Relaxed surfaces of ZrSSe2 (Pnma)

Miller indices refer to the conventional cell with roughly a = 18.6 Å, b = 3.7 Å, c = 5.3 Å. A slab's termination, or an adsorbate's site, needn't be the most stable one. Unless it was free, the lattice is the bulk crystal's, which may come from another functional.

A (100) slab (4 S, 8 Se and 4 Zr atoms), relaxed in r2SCAN+rVV10:
16
Lattice="3.7087 0 0 0 5.2911 0 0 0 30.3989" pbc="T T F"
Se 0.927 0.77 7.534
Se 0.927 3.11 7.513
Zr 2.782 1.948 9.197
S 2.782 4.589 10.091
S 0.927 1.948 11.019
Zr 0.927 4.587 11.914
Se 2.782 0.493 13.552
Se 2.782 3.443 13.621
Se 0.927 1.849 16.778
Se 0.927 4.799 16.847
Zr 2.782 0.705 18.485
S 2.782 3.343 19.379
S 0.927 0.702 20.308
Zr 0.927 3.343 21.202
Se 2.782 2.181 22.886
Se 2.782 4.522 22.865

A (301) slab (12 S, 24 Se and 12 Zr atoms), relaxed in r2SCAN+rVV10:
48
Lattice="3.7087 0 0 0 24.4179 0 0 0 27.8204" pbc="T T F"
Se 0.927 23.581 7.46
S 2.782 20.831 8.109
Se 0.927 12.27 8.564
Se 0.927 0.787 9.146
S 2.782 9.53 9.216
Se 2.782 17.561 9.168
Zr 0.927 19.632 9.365
Zr 2.782 23.188 9.442
Se 2.782 6.259 10.237
Se 0.927 13.908 10.236
Zr 0.927 8.326 10.467
Zr 2.782 11.885 10.548
S 0.927 21.863 10.736
Se 2.782 18.735 11.208
Se 0.927 2.78 11.468
S 0.927 10.557 11.84
S 2.782 24.26 12.038
Se 2.782 7.392 12.3
Se 0.927 15.815 12.593
S 2.782 12.934 13.159
Se 0.927 4.211 13.316
Zr 0.927 22.89 13.266
Zr 2.782 2.193 13.434
Se 2.782 20.86 13.439
Zr 0.927 11.565 14.387
Se 0.927 17.316 14.381
Se 2.782 9.548 14.505
Zr 2.782 15.286 14.554
S 0.927 0.825 14.661
Se 2.782 22.361 15.227
Se 0.927 6.366 15.52
S 0.927 13.917 15.782
S 2.782 3.201 15.98
Se 2.782 10.978 16.352
Se 0.927 19.441 16.612
S 2.782 16.313 17.084
Zr 0.927 1.873 17.272
Zr 2.782 5.433 17.354
Se 0.927 7.499 17.584
Se 2.782 24.268 17.584
Zr 0.927 14.989 18.378
Zr 2.782 18.544 18.455
S 0.927 4.229 18.604
Se 2.782 12.971 18.675
Se 0.927 20.615 18.652
Se 2.782 1.489 19.257
S 0.927 17.346 19.711
Se 2.782 14.595 20.361

A (201) slab (12 S, 24 Se and 12 Zr atoms), relaxed in r2SCAN+rVV10:
48
Lattice="3.7087 0 0 0 21.3601 0 0 0 28.0307" pbc="T T F"
Se 0.927 14.204 7.49
S 2.782 11.387 7.608
Se 2.782 7.983 7.983
Se 0.927 4.149 8.512
S 2.782 1.307 8.612
Zr 0.927 9.965 8.606
Se 2.782 19.253 9.029
Zr 2.782 13.447 9.364
Se 0.927 15.492 9.446
Zr 0.927 21.25 9.618
Se 2.782 8.697 10.227
Zr 2.782 3.356 10.379
S 0.927 11.896 10.377
Se 0.927 5.38 10.501
Se 2.782 20.018 11.254
S 0.927 1.807 11.397
S 2.782 13.977 12.128
Se 0.927 16.905 12.128
Se 2.782 10.393 12.795
S 2.782 3.912 13.138
Se 0.927 6.903 13.148
Zr 0.927 12.398 13.068
Se 2.782 0.305 13.864
Zr 2.782 16.017 13.953
Zr 0.927 2.332 14.078
Se 0.927 18.044 14.167
Se 2.782 11.446 14.882
S 0.927 14.437 14.893
Zr 2.782 5.951 14.963
Se 0.927 7.956 15.235
Se 2.782 1.444 15.903
S 0.927 4.372 15.903
S 2.782 16.542 16.634
Se 0.927 19.692 16.776
Se 2.782 12.97 17.53
S 2.782 6.454 17.653
Zr 0.927 14.993 17.652
Se 0.927 9.652 17.804
Zr 2.782 18.46 18.413
Se 2.782 2.857 18.585
Zr 0.927 4.902 18.667
Se 0.927 20.456 19.002
Zr 2.782 8.385 19.425
S 0.927 17.042 19.419
Se 2.782 14.2 19.518
Se 0.927 10.366 20.048
S 0.927 6.962 20.423
Se 2.782 4.145 20.541
